Relaxed structures: amorphous SiO2/HfO2 with an oxide layer of 50% Pa and 50% Ti

Each slab has the added oxide between SiO2 below and HfO2 above. Learned potentials melted, quenched and relaxed it. DFT then relaxed only its middle, for up to 12 steps.

A slab (Hf24O114Pa4Si24Ti4), relaxed in r2SCAN:
170
Lattice="10.5 0 0 0 10.5 0 0 0 29" pbc="T T F"
O 3.533 9.895 5.024
O 1.272 0.677 5.113
O 3.287 2.171 5.08
O 3.229 7.18 5.374
O 9.991 2.781 5.467
Si 2.821 0.724 5.627
O 2.45 4.68 5.591
O 9.232 0.253 5.816
O 5.011 3.895 5.768
Si 0.002 1.269 5.874
O 7.404 2.807 5.923
Si 3.462 3.5 5.987
Si 3.416 8.642 6.055
Si 2.376 6.126 6.285
Si 8.826 3.444 6.395
O 0.836 6.633 6.447
O 8.62 5.064 6.494
Si 6.089 3.212 6.771
O 1.993 8.897 6.851
O 7.237 9.408 6.942
O 4.726 8.61 6.988
Si 8.752 9.887 7.116
O 3.221 0.674 7.233
O 6.768 6.92 7.188
O 9.786 8.64 7.288
O 0.48 1.343 7.434
Si 0.744 7.982 7.377
O 5.498 1.942 7.593
O 3.233 3.182 7.586
Si 7.53 5.58 7.61
Si 6.188 8.374 7.606
O 6.457 4.384 7.822
O 3.021 6.167 7.8
O 9.069 2.975 7.937
Si 3.953 1.817 8.135
O 8.807 0.345 8.435
Si 9.789 1.639 8.494
O 1.127 7.645 8.908
O 8.318 5.66 9.076
Si 2.481 6.794 9.213
O 6.102 8.463 9.216
O 3.833 1.825 9.72
O 3.649 7.702 9.856
O 10.325 1.756 9.97
O 2.007 5.713 10.306
Si 4.929 8.545 10.334
O 4.532 10.072 10.538
Si 8.147 5.156 10.616
O 7.486 3.682 10.726
Si 4.521 1.1 10.996
O 5.986 1.683 11.32
O 7.145 6.216 11.294
Si 10.311 1.265 11.492
O 9.436 5.095 11.638
O 1.211 0.53 11.78
O 5.468 8.068 11.781
Si 6.616 3.042 11.94
Si 2.047 5.865 11.914
O 9.111 0.297 11.991
O 3.651 1.306 12.322
O 10.16 2.617 12.303
O 3.558 5.838 12.38
Si 6.781 7.338 12.359
O 5.554 4.073 12.52
O 1.389 7.241 12.529
O 8.014 8.355 12.541
O 1.288 4.622 12.595
Si 10.255 4.15 12.688
Si 2.288 0.762 12.97
O 7.607 2.715 13.206
Ti 8.598 9.789 13.415
O 2.504 9.786 13.652
Hf 4.796 5.375 13.783
O 6.396 6.705 13.828
O 1.733 1.844 14.015
O 7.001 0.333 14.168
O 9.911 4.069 14.299
O 10.265 9.416 14.261
Pa 1.521 8.13 14.412
Si 7.661 1.801 14.52
O 3.45 6.843 14.901
O 9.182 1.353 14.977
O 10.449 6.756 15.123
O 8.108 8.941 15.186
O 4.283 0.58 15.268
O 4.714 4.133 15.27
Hf 0.609 2.455 15.5
O 6.749 2.306 15.763
Ti 10.039 5.206 15.892
Ti 5.785 0.107 15.967
O 1.27 4.456 16.003
O 7.955 5.255 15.97
O 5.552 8.732 16.097
O 0.85 0.448 16.188
Pa 7.359 7.34 16.166
O 2.715 8.831 16.387
Hf 9.502 10.112 16.381
O 5.631 6.197 16.538
Ti 3.994 7.447 16.54
Hf 6.198 4.107 16.599
O 2.374 2.388 16.748
Hf 2.831 0.438 16.755
O 9.731 3.192 16.984
O 7.61 0.111 17.173
O 9.508 8.328 17.223
O 2.672 6.324 17.541
Hf 2.518 4.218 17.627
O 4.782 0.368 17.661
O 9.941 5.77 17.746
O 4.581 3.902 17.973
O 9.981 0.279 18.394
O 7.234 3.732 18.417
O 7.508 7.404 18.484
O 4.581 7.612 18.489
O 2.312 0.281 18.782
O 1.121 3.896 18.945
Pa 9.483 3.87 18.949
Hf 9.51 7.338 19.028
Pa 7.763 0.321 19.308
O 0.916 8.232 19.334
Hf 2.778 7.247 19.385
Hf 4.407 0.334 19.638
O 6.19 1.641 19.669
Hf 5.497 3.62 19.728
Hf 6.008 7.351 19.833
O 6.19 9.497 19.823
Hf 0.684 10.18 19.777
O 8.899 2.006 20.13
O 6.144 5.463 20.093
O 9.048 5.649 20.12
O 3.804 2.173 20.162
O 3.352 5.591 20.151
O 3.462 9.039 20.226
O 9.051 9.13 20.152
O 4.962 0.315 21.774
O 10.213 0.306 21.788
O 4.963 3.813 21.774
O 10.215 3.807 21.791
O 4.964 7.314 21.77
O 10.215 7.309 21.791
O 2.435 0.31 21.969
O 7.687 0.319 21.981
O 2.437 3.813 21.972
O 7.689 3.815 21.979
O 2.434 7.312 21.968
O 7.691 7.317 21.98
Hf 3.554 2.062 22.255
Hf 8.805 2.065 22.275
Hf 3.553 5.564 22.255
Hf 8.806 5.565 22.275
Hf 3.553 9.062 22.253
Hf 8.805 9.068 22.273
Hf 0.973 0.308 23.368
Hf 6.214 0.318 23.363
Hf 0.974 3.809 23.37
Hf 6.215 3.816 23.362
Hf 0.973 7.31 23.369
Hf 6.215 7.317 23.359
O 4.924 2.069 23.731
O 10.182 2.059 23.743
O 4.922 5.57 23.729
O 10.178 5.558 23.748
O 4.922 9.067 23.727
O 10.178 9.066 23.747
O 2.124 2.059 23.787
O 7.365 2.069 23.797
O 2.121 5.564 23.787
O 7.362 5.567 23.792
O 2.122 9.057 23.787
O 7.362 9.069 23.793

A slab (Hf24O114Pa4Si24Ti4), relaxed in r2SCAN:
170
Lattice="10.5 0 0 0 10.5 0 0 0 29" pbc="T T F"
O 6.418 1.572 5.13
O 4.098 6.416 5.131
O 6.151 4.342 5.156
O 1.29 6.825 5.175
O 8.534 3.008 5.303
O 9.166 7.465 5.275
O 7.341 9.453 5.437
O 0.769 2.7 5.702
Si 6.956 3.012 5.699
O 6.619 6.899 5.707
O 4.811 10.078 5.695
O 10.021 4.987 5.765
Si 5.498 5.743 5.763
Si 6.309 0.128 5.889
Si 10.364 6.546 5.905
Si 2.75 7.057 5.87
Si 7.791 7.989 5.99
Si 9.867 3.431 6.11
O 2.774 8.665 6.101
O 2.642 0.963 6.16
Si 3.431 10.082 6.524
Si 2.055 2.389 6.658
O 3.116 3.634 6.678
O 6.863 2.955 7.332
O 5.06 5.32 7.27
O 2.64 6.227 7.264
O 6.517 0.387 7.474
O 10.346 6.828 7.516
Si 3.524 4.917 7.623
O 8.091 8.083 7.597
O 9.66 3.035 7.685
O 3.594 10.123 8.13
O 1.585 2.335 8.216
Si 6.589 1.735 8.36
Si 9.029 7.041 8.436
O 8.13 5.674 8.61
Si 0.21 2.775 8.894
O 5.144 1.569 9.171
O 3.578 4.741 9.228
Si 4.256 0.219 9.481
O 7.723 1.735 9.467
O 10.255 1.551 9.833
O 0.436 4.08 9.813
O 9.667 7.413 9.864
O 8.941 9.842 9.873
Si 8.845 0.896 10.219
O 6.068 4.837 10.231
Si 7.533 5.551 10.186
O 5.128 9.534 10.193
O 2.971 0.497 10.456
Si 4.496 5.303 10.462
O 4.512 6.929 10.577
O 0.931 9.148 10.636
Si 9.862 8.773 10.684
O 8.725 4.8 10.967
O 7.426 6.901 11.095
Si 10.262 4.418 11.251
Si 4.74 8.38 11.302
Si 2.167 9.924 11.38
O 8.513 1.026 11.809
O 3.792 4.663 11.784
O 3.268 8.841 11.889
O 9.986 3.085 12.11
O 0.856 5.211 12.152
O 9.233 8.72 12.206
O 5.869 8.336 12.466
O 1.368 0.21 12.559
Si 8.647 2.411 12.662
Ti 7.63 7.722 12.747
Ti 2.374 4.406 12.918
O 7.304 3.17 13.019
O 2.113 2.72 13.377
O 8.553 6.304 13.806
O 9.295 1.822 14.046
O 4.713 2.62 14.017
O 5.436 5.49 13.968
Pa 10.387 10.372 13.968
O 0.857 8.591 14.222
Ti 6.04 3.872 14.295
O 7.561 8.749 14.444
O 2.807 4.672 14.717
Pa 3.107 2.382 15.293
O 2.89 7.278 15.29
O 1.407 0.764 15.4
O 7.629 4.276 15.443
Ti 9.053 5.722 15.419
Si 1.423 7.823 15.52
Hf 4.276 5.916 15.584
O 6.891 1.088 15.754
O 9.548 0.147 15.884
O 4.168 0.702 15.949
O 0.265 6.739 15.926
Si 7.143 8.146 15.859
Pa 8.506 2.369 16.023
O 5.68 7.39 16.03
O 10.034 3.936 16.105
O 5.051 4.017 16.116
O 8.238 7.05 16.329
O 1.414 8.809 16.852
O 6.987 9.078 17.231
Hf 0.62 0.339 17.27
Pa 5.652 0.528 17.421
O 1.752 2.394 17.462
O 7.069 2.569 17.755
O 4.182 5.871 17.777
O 9.697 1.969 17.904
O 1.51 5.615 17.93
O 4.4 2.29 18.006
O 9.501 5.622 18.043
O 4.425 9.193 17.98
Hf 0.357 3.953 18.137
O 6.679 5.72 18.055
Hf 0.234 7.349 18.107
O 9.851 9.264 18.1
Hf 5.589 7.477 18.235
Hf 5.614 4.032 18.259
O 1.835 0.289 18.971
O 7.051 0.404 19.145
Hf 2.907 2.128 19.347
Hf 2.88 5.708 19.412
O 1.808 7.622 19.396
Hf 8.378 9.312 19.436
Hf 8.261 2.179 19.498
Hf 8.12 5.728 19.485
Hf 3.077 9.252 19.481
O 1.803 3.837 19.642
O 7.081 7.662 19.563
O 9.589 3.839 19.836
O 7.037 3.926 19.79
O 4.299 4.097 19.841
O 4.194 0.488 19.945
O 4.314 7.407 19.898
O 9.568 7.421 19.89
O 9.43 0.507 20.039
O 3.124 2.216 21.566
O 8.374 2.216 21.569
O 3.124 5.718 21.567
O 8.374 5.717 21.569
O 3.125 9.216 21.566
O 8.374 9.214 21.568
O 0.401 2.213 21.769
O 5.653 2.215 21.764
O 0.402 5.713 21.767
O 5.653 5.714 21.763
O 0.402 9.213 21.766
O 5.652 9.215 21.763
Hf 4.541 3.966 22.049
Hf 4.54 7.465 22.049
Hf 4.541 0.466 22.051
Hf 9.791 0.461 22.053
Hf 9.79 3.962 22.055
Hf 9.79 7.462 22.054
Hf 1.877 2.212 23.154
Hf 7.126 2.214 23.154
Hf 1.877 5.712 23.154
Hf 7.127 5.714 23.154
Hf 1.878 9.211 23.153
Hf 7.125 9.214 23.153
O 3.174 0.464 23.523
O 8.423 0.463 23.526
O 3.172 3.964 23.522
O 8.422 3.966 23.527
O 3.174 7.465 23.525
O 8.423 7.465 23.528
O 0.732 0.461 23.579
O 5.981 0.465 23.576
O 0.732 3.963 23.581
O 5.981 3.966 23.577
O 0.733 7.462 23.578
O 5.982 7.465 23.575

A slab (Hf24O114Pa4Si24Ti4), relaxed in r2SCAN:
170
Lattice="10.5 0 0 0 10.5 0 0 0 30" pbc="T T F"
O 2.559 4.74 5.497
O 4.433 6.752 5.511
O 5.259 4.156 5.567
O 10.474 4.151 5.834
Si 4.066 5.213 5.945
O 2.59 8.597 5.944
O 5.133 9.379 6.007
O 5.955 1.586 6.051
O 7.864 3.404 6.245
O 10.284 9.016 6.222
Si 4.122 8.143 6.35
Si 6.244 3.152 6.431
Si 1.242 4.993 6.449
O 0.971 6.608 6.48
O 7.634 10.082 6.508
Si 6.064 0.06 6.665
Si 1.165 8.214 6.651
Si 9.262 3.897 6.909
Si 8.955 9.348 7.147
O 3.843 5.244 7.544
O 9.126 5.378 7.551
O 8.441 7.936 7.721
O 4.256 7.725 7.948
O 5.896 3.523 7.977
O 1.379 4.453 8
O 9.848 2.943 8.123
O 5.434 0.229 8.165
O 1.408 8.662 8.184
O 6.817 6.023 8.325
Si 8.358 6.497 8.401
O 9.446 10.3 8.361
Si 3.867 6.323 8.738
Si 6.134 4.733 9.038
Si 0.545 3.571 9.098
Si 1.618 8.026 9.63
Si 5.836 0.157 9.716
O 4.849 5.456 9.733
O 2.731 6.855 9.731
Si 8.768 0.09 9.842
O 7.283 9.927 9.824
O 1.383 2.429 9.884
O 0.316 7.172 9.941
O 8.543 6.407 10.02
O 7.124 4.021 10.121
O 10.44 4.547 10.245
O 5.992 1.658 10.326
O 8.57 1.664 10.291
O 4.647 9.935 10.532
Si 9.983 6.029 10.643
O 1.686 9.237 10.672
Si 7.264 2.544 10.802
O 9.614 9.806 10.98
Si 1.856 2.053 11.417
O 3.382 1.52 11.496
Si 0.567 9.784 11.734
Si 4.172 0.152 11.917
O 6.422 7.804 11.929
O 0.899 0.865 12.018
O 1.8 3.459 12.223
O 9.871 6.291 12.23
O 7.271 2.876 12.385
O 5.476 0.304 12.846
O 3.062 9.791 12.763
O 0.438 8.707 12.965
Pa 7.649 7.131 13.079
Si 2.256 4.159 13.615
O 3.54 5.174 13.574
Ti 0.453 6.898 13.768
O 1.015 5.161 14.04
Ti 6.886 2.903 14.187
O 6.257 6.15 14.33
Ti 2.79 9.281 14.449
O 2.218 7.495 14.518
O 2.553 2.891 14.599
O 7.476 8.789 14.557
O 9.332 6.788 14.65
O 4.541 8.612 14.717
O 7.208 1.309 14.762
Hf 5.856 10.299 14.76
O 5.162 3.124 14.855
O 8.081 4.003 15.091
O 4.07 0.691 15.155
Pa 4.267 6.433 15.153
Si 3.844 2.3 15.399
O 1.561 10.085 15.508
O 9.452 9.835 15.845
Si 8.043 9.11 16.108
O 2.911 5.116 16.198
Pa 8.735 5.344 16.5
Si 0.332 10.347 16.502
O 6.762 9.927 16.628
O 0.178 1.391 16.866
O 3.652 2.466 16.982
O 0.032 4.059 16.958
O 0.254 6.568 16.992
O 6.909 5.837 17.136
O 3.973 7.436 17.063
O 8.341 7.868 17.133
Ti 1.531 5.182 17.259
O 0.58 9.433 17.868
Hf 0.009 2.548 18.419
O 8.518 3.57 18.554
O 1.951 3.898 18.587
O 8.9 6.061 18.838
Hf 7.059 7.159 18.8
O 5.293 0.993 18.916
Hf 3.643 2.397 18.913
O 5.482 3.458 18.901
O 1.933 6.42 18.877
Pa 10.423 7.686 18.885
O 8.892 1.137 18.979
O 1.785 1.405 19.027
O 5.284 6.066 18.986
Hf 3.835 7.429 19.021
Hf 7.074 2.227 19.251
O 5.666 8.53 19.421
O 8.444 8.583 19.605
O 3.259 9.191 19.88
O 0.089 3.729 20.299
Hf 1.781 0.007 20.421
Hf 8.851 4.749 20.421
Hf 1.837 4.944 20.424
Hf 5.134 10.208 20.37
O 3.533 3.741 20.549
Hf 5.352 4.758 20.461
O 0.291 9.065 20.47
Hf 8.991 10.312 20.459
O 7.056 0.693 20.817
O 7.173 3.517 20.795
O 0.078 6.239 20.846
O 7.133 6.165 20.764
O 3.586 1.013 20.913
O 3.57 6.287 20.891
O 0.063 1.022 20.992
O 1.834 5.066 22.548
O 5.335 5.066 22.548
O 8.836 5.066 22.547
O 1.835 10.315 22.55
O 5.334 10.315 22.55
O 8.837 10.315 22.55
O 1.835 2.34 22.742
O 5.335 2.341 22.744
O 8.833 2.341 22.742
O 1.834 7.592 22.74
O 5.335 7.592 22.743
O 8.834 7.591 22.742
Hf 0.083 1.226 23.032
Hf 3.584 1.226 23.033
Hf 7.084 1.226 23.033
Hf 0.084 6.476 23.03
Hf 3.584 6.477 23.03
Hf 7.084 6.477 23.031
Hf 1.835 3.812 24.131
Hf 5.335 3.812 24.131
Hf 8.835 3.813 24.131
Hf 1.835 9.062 24.132
Hf 5.335 9.062 24.133
Hf 8.836 9.062 24.133
O 0.083 5.106 24.505
O 3.584 5.106 24.505
O 7.086 5.106 24.504
O 0.085 10.356 24.507
O 3.584 10.356 24.508
O 7.084 10.355 24.507
O 0.084 2.665 24.554
O 3.585 2.665 24.557
O 7.084 2.664 24.56
O 0.085 7.914 24.556
O 3.584 7.914 24.556
O 7.085 7.914 24.558

A slab (Hf24O114Pa4Si24Ti4), relaxed in r2SCAN:
170
Lattice="10.5 0 0 0 10.5 0 0 0 29" pbc="T T F"
O 8.712 0.802 5.152
O 3.571 0.845 5.319
O 0.924 1.578 5.267
O 3.072 6.178 5.308
O 9.361 3.34 5.394
O 2.744 3.464 5.408
O 8.337 8.736 5.593
O 6.132 10.405 5.55
Si 9.87 1.815 5.732
O 0.664 5.128 5.715
Si 2.43 1.911 5.836
O 8.807 6.131 5.803
O 4.128 8.732 5.778
Si 7.721 10.218 5.896
Si 2.249 4.91 5.956
Si 9.651 4.77 6.138
Si 4.583 10.281 6.077
Si 3.612 7.319 6.364
Si 8.448 7.494 6.634
O 4.711 6.505 7.242
O 9.931 1.533 7.335
O 7.008 7.413 7.328
O 2.352 7.602 7.374
O 2.51 1.845 7.463
O 7.852 10.403 7.508
O 2.392 4.998 7.581
O 4.439 0.126 7.68
O 9.295 4.494 7.71
O 9.434 7.773 7.912
O 7.606 2.42 8.004
O 6.715 4.896 8.092
Si 6.062 6.389 8.103
Si 8.604 1.15 8.189
Si 2.115 6.365 8.413
Si 3.667 1.329 8.482
Si 7.96 3.932 8.463
O 4.771 2.489 8.858
O 0.889 6.833 9.331
Si 9.257 8.338 9.416
O 3.25 6.282 9.623
O 8.949 1.076 9.744
O 5.791 6.758 9.657
O 7.766 8.816 9.736
O 10.353 9.492 9.72
O 3.139 0.526 9.786
O 8.111 4.013 10.044
Si 4.241 3.016 10.378
O 2.61 3.261 10.373
Si 4.579 6.031 10.515
Si 10.145 0.365 10.592
O 0.917 1.316 10.656
O 4.923 4.436 10.661
O 9.598 7.251 10.739
Si 0.861 7.124 10.938
O 4.929 9.527 10.911
O 10.463 3.682 11.024
Si 3.915 0.267 11.203
Si 1.306 2.788 11.238
Ti 6.66 9.047 11.175
O 4.55 1.784 11.441
Si 8.905 3.832 11.419
O 1.365 8.491 11.661
O 7.092 0.154 11.787
O 1.332 5.876 11.778
O 4.62 6.675 11.964
O 9.599 0.198 12.106
O 8.583 5.213 12.248
Si 8.782 6.832 12.237
O 7.45 7.71 12.214
O 8.36 2.566 12.266
O 3.018 10.27 12.473
Si 8.24 0.967 12.624
O 1.666 2.754 12.795
Si 2.105 9.049 13.07
O 9.948 7.207 13.232
O 2.81 7.683 13.666
Hf 1.108 6.128 13.776
Hf 4.571 6.525 13.947
O 5.566 4.77 13.971
O 7.87 0.817 14.144
O 0.185 4.458 14.401
O 1.215 9.475 14.365
O 2.79 5.147 14.462
Ti 1.794 3.144 14.588
O 5.996 7.691 14.609
O 3.506 2.475 14.818
O 8.482 6.535 15.316
O 0.853 1.904 15.474
Pa 4.946 3.685 15.595
Pa 8.794 4.616 15.659
O 0.885 6.86 15.665
Ti 7.411 8.134 15.691
O 8.962 9.325 15.651
O 8.761 2.64 15.866
Hf 7.93 0.722 16.122
O 4.356 5.914 16.245
O 6.506 9.754 16.268
O 6.169 2.08 16.395
Pa 0.561 9.001 16.448
O 6.787 4.773 16.53
O 1.983 3.923 16.688
Hf 2.381 5.972 16.726
O 7.123 7.56 17.414
O 2.279 7.964 17.409
O 9.593 0.555 17.515
Pa 0.676 2.266 17.552
O 1.732 0.457 17.665
O 9.823 4.172 17.679
O 9.967 7.895 17.739
O 4.727 3.83 17.871
O 4.616 0.522 18.027
Hf 5.866 5.92 18.042
O 4.784 7.652 18.151
Hf 5.93 9.367 18.234
O 7.142 0.72 18.32
Ti 5.854 2.137 18.332
O 2.477 5.732 18.774
O 7.15 3.162 19.041
O 2.155 2.471 19.232
O 7.559 5.846 19.175
Hf 3.132 0.512 19.375
Hf 8.808 4.205 19.44
Hf 8.837 7.533 19.356
Hf 3.187 7.752 19.398
Hf 8.809 0.343 19.457
Hf 3.459 4.045 19.46
O 7.488 9.114 19.501
O 2.144 9.337 19.721
O 9.802 2.251 19.751
O 4.676 2.289 19.907
O 4.816 5.638 19.86
O 9.97 5.871 19.95
O 9.943 9.31 19.942
O 4.646 9.361 19.926
O 3.523 0.56 21.544
O 8.776 0.554 21.542
O 3.524 4.048 21.535
O 8.778 4.066 21.534
O 3.53 7.537 21.54
O 8.781 7.565 21.533
O 0.802 0.556 21.748
O 6.048 0.558 21.738
O 0.801 4.059 21.736
O 6.053 4.057 21.722
O 0.808 7.56 21.733
O 6.054 7.553 21.724
Hf 4.932 2.308 22.024
Hf 10.189 2.309 22.026
Hf 4.933 5.803 22.018
Hf 10.189 5.811 22.02
Hf 4.94 9.303 22.022
Hf 10.189 9.306 22.031
Hf 2.273 0.555 23.132
Hf 7.52 0.558 23.122
Hf 2.273 4.055 23.123
Hf 7.517 4.061 23.114
Hf 2.272 7.551 23.125
Hf 7.522 7.556 23.114
O 3.563 2.308 23.5
O 6.37 2.314 23.547
O 8.809 2.315 23.488
O 3.562 5.794 23.494
O 6.368 5.808 23.544
O 8.809 5.816 23.485
O 3.564 9.299 23.488
O 6.373 9.304 23.546
O 8.812 9.307 23.498
O 1.122 2.309 23.557
O 1.119 5.809 23.552
O 1.124 9.301 23.562

A slab (Hf24O114Pa4Si24Ti4), relaxed in r2SCAN:
170
Lattice="10.5 0 0 0 10.5 0 0 0 30" pbc="T T F"
O 4.519 5.859 5.497
O 6.736 7.377 5.636
O 4.384 8.617 5.599
O 4.951 3.143 5.832
O 5.227 0.574 6.034
O 8.844 5.83 5.975
Si 5.155 7.275 6.02
O 8.979 3.137 6.174
O 2.621 10.382 6.286
O 0.638 4.596 6.431
Si 4.517 4.554 6.489
Si 4.161 9.939 6.506
Si 8.043 7.101 6.571
O 9.036 8.365 6.633
O 8.569 0.456 6.68
O 1.422 2.11 6.741
Si 9.541 4.578 6.69
Si 5.426 1.963 6.849
Si 8.461 1.982 7.196
O 3.075 4.313 7.182
Si 1.598 0.597 7.322
Si 1.624 3.633 7.296
O 6.899 2.22 7.415
Si 9.264 9.726 7.47
O 0.322 10.137 7.514
O 5.689 4.797 7.595
O 5.017 7.252 7.647
O 7.51 6.721 8.069
O 4.37 9.854 8.145
O 4.508 1.939 8.203
O 9.303 4.631 8.324
Si 6.006 6.187 8.368
O 9.339 2.092 8.577
O 2.257 0.732 8.8
O 1.1 3.578 8.849
O 8.564 9.489 8.937
Si 3.866 0.668 8.986
Si 10.008 3.449 9.209
O 5.628 6.189 9.91
O 6.816 0.689 10.105
O 7.283 3.675 10.326
O 6.954 8.468 10.332
Si 7.732 9.866 10.269
O 4.012 0.295 10.587
Pa 5.855 2.594 10.722
O 9.986 3.867 10.767
Si 6 7.368 10.954
O 4.298 3.954 11.358
O 0.676 6.362 11.388
O 4.737 8.269 11.361
O 2.263 8.682 11.431
Si 3.705 9.457 11.612
O 8.61 10.021 11.644
Si 0.354 4.79 11.791
O 1.756 4.031 12.061
O 6.797 6.555 12.106
O 3.107 6.249 12.232
Si 1.83 7.257 12.157
Si 3.243 4.624 12.385
O 5.681 1.833 12.683
O 3.893 9.982 13.129
O 10.019 4.876 13.179
Si 8.476 9.803 13.25
Si 6.86 7.133 13.608
O 7.381 8.661 13.579
O 1.338 7.633 13.664
O 3.653 4.304 13.921
O 9.834 9.274 13.882
O 8.023 0.699 13.974
O 5.277 7.277 13.983
Ti 6.685 1.937 14.154
O 7.374 3.587 14.193
O 1.672 10.141 14.456
Ti 8.995 4.465 14.575
O 7.625 6.111 14.603
Si 0.706 8.84 14.579
Si 3.268 10.071 14.634
O 9.627 2.768 15.155
O 1.844 2.535 15.27
O 3.913 0.792 15.434
Ti 2.963 3.986 15.59
Ti 4.759 7.43 15.648
O 3.534 8.783 15.625
O 6.361 1.689 15.966
Si 0.459 2.173 15.989
O 0.559 8.385 16.124
O 1.829 5.153 16.247
O 9.359 5.219 16.217
O 4.855 5.702 16.201
O 10.29 0.732 16.334
O 6.383 7.743 16.428
Hf 8.434 1.539 16.711
Pa 6.934 5.518 16.788
O 7.704 10.198 16.924
O 4.088 3.365 16.961
Hf 4.652 1.388 17.15
O 7.633 3.556 17.218
O 0.338 2.945 17.401
Hf 0.374 4.9 17.688
Hf 0.698 8.555 18.067
O 7.878 6.667 18.328
Pa 7.221 8.846 18.338
O 5.158 10.219 18.305
O 10.446 6.731 18.488
O 3.1 1.792 18.6
O 8.682 1.714 18.689
O 5.864 4.825 18.722
O 2.429 7.454 18.679
O 2.11 9.955 18.669
O 9.41 9.26 18.817
O 5.743 2.281 18.863
O 5.433 7.652 18.893
Hf 3.934 3.652 19.115
O 2.05 4.649 19.063
Hf 3.795 8.882 19.228
Hf 7.593 3.499 19.337
O 9.432 4.502 19.264
O 7.202 10.178 20.121
Hf 9.112 6.311 20.194
Hf 2.211 0.951 20.279
Hf 2.281 6.248 20.326
Pa 9.399 0.514 20.355
Hf 5.631 0.945 20.392
Hf 5.806 6.213 20.358
O 4.064 5.112 20.533
O 0.483 2.067 20.726
O 7.436 5.012 20.695
O 7.495 7.558 20.748
O 0.623 10.06 20.678
O 3.931 10.283 20.664
O 3.937 2.38 20.84
O 3.854 7.59 20.845
O 7.402 2.179 20.891
O 0.454 7.077 20.877
O 2.209 1.082 22.495
O 5.702 1.08 22.496
O 9.196 1.08 22.497
O 2.206 6.338 22.47
O 5.699 6.333 22.474
O 9.198 6.335 22.471
O 2.206 3.609 22.68
O 5.702 3.606 22.691
O 9.202 3.606 22.686
O 2.208 8.865 22.668
O 5.711 8.863 22.671
O 9.206 8.864 22.669
Hf 0.457 7.748 22.949
Hf 0.454 2.494 22.978
Hf 3.953 2.491 22.982
Hf 7.451 2.492 22.984
Hf 3.958 7.746 22.95
Hf 7.456 7.745 22.953
Hf 2.205 5.087 24.059
Hf 5.702 5.087 24.066
Hf 9.203 5.086 24.061
Hf 2.209 10.324 24.073
Hf 5.709 10.324 24.075
Hf 9.207 10.324 24.074
O 0.456 1.12 24.448
O 0.453 6.378 24.42
O 3.951 6.378 24.428
O 7.451 6.379 24.429
O 3.955 1.118 24.457
O 7.451 1.121 24.458
O 0.456 3.939 24.495
O 3.95 3.936 24.503
O 7.454 3.939 24.501
O 0.458 9.176 24.487
O 3.959 9.175 24.487
O 7.46 9.175 24.492
